Relaxed structures from a DFT study of one Mo atom on free-standing graphene with a divacancy whose 4 rim atoms are replaced by N

They can include metastable forms and reference structures, such as a clean host or a free molecule. Learned potentials proposed many of the starting structures, and made any amorphous part.

A slab (C66MoN4, net moment 2 μB), relaxed in r2SCAN+rVV10:
71
Lattice="14.7285 0 0 -7.3642 12.7552 0 0 0 14" pbc="T T F"
C 4.297 6.022 6.428
C 3.064 6.734 6.428
C 3.085 3.931 6.52
C 5.54 3.9 6.516
C 1.86 4.638 6.52
C 4.313 4.614 6.467
C 6.768 4.595 6.529
C 1.837 6.044 6.467
C 6.756 6.006 6.51
C 0.605 6.749 6.516
C 5.524 6.712 6.459
C 3.048 8.141 6.459
C 5.502 8.117 6.506
C 0.594 8.16 6.53
C 4.277 8.825 6.506
C 1.821 8.856 6.51
C 6.77 1.77 6.626
C 3.094 2.528 6.642
C 5.542 2.486 6.588
C 8.009 2.47 6.639
C 0.64 3.945 6.642
C 8 3.884 6.602
C 9.229 4.584 6.637
C -0.621 6.044 6.588
C 9.216 6.006 6.621
C -1.854 6.749 6.626
C 7.982 6.712 6.579
C 7.965 8.121 6.641
C -1.868 8.172 6.639
C 6.722 8.811 6.627
C -0.638 8.872 6.603
C 4.267 10.228 6.627
C -0.647 10.286 6.638
C 1.819 10.27 6.579
C 0.592 10.985 6.621
C 3.048 10.959 6.641
C 9.218 0.342 6.69
C 4.286 0.381 6.732
C 6.748 0.356 6.656
C 4.313 1.796 6.654
C 9.244 1.758 6.705
C -1.815 3.903 6.732
C 10.463 3.87 6.705
C -0.603 4.635 6.654
C 11.677 4.6 6.694
C -3.067 6.023 6.656
C 10.429 6.733 6.653
C -4.315 8.155 6.69
C -3.101 8.886 6.705
C 9.177 8.853 6.723
C -1.882 10.997 6.706
C -1.857 12.414 6.694
C 0.614 12.399 6.653
C 3.076 12.375 6.724
C 1.893 1.843 6.82
C 10.492 2.445 6.762
C 0.647 2.562 6.82
C 6.714 10.194 6.806
C -3.13 10.31 6.763
C 5.468 10.913 6.806
C 11.692 0.282 6.874
C 11.74 1.724 6.872
C 12.965 2.488 6.88
C -5.603 10.268 6.874
C -4.379 11.031 6.872
C -4.33 12.473 6.88
N 1.909 0.482 7.033
N -0.539 1.895 7.033
N 7.899 10.86 7.024
N 5.453 12.272 7.024
Mo 14.726 -0.001 7.572
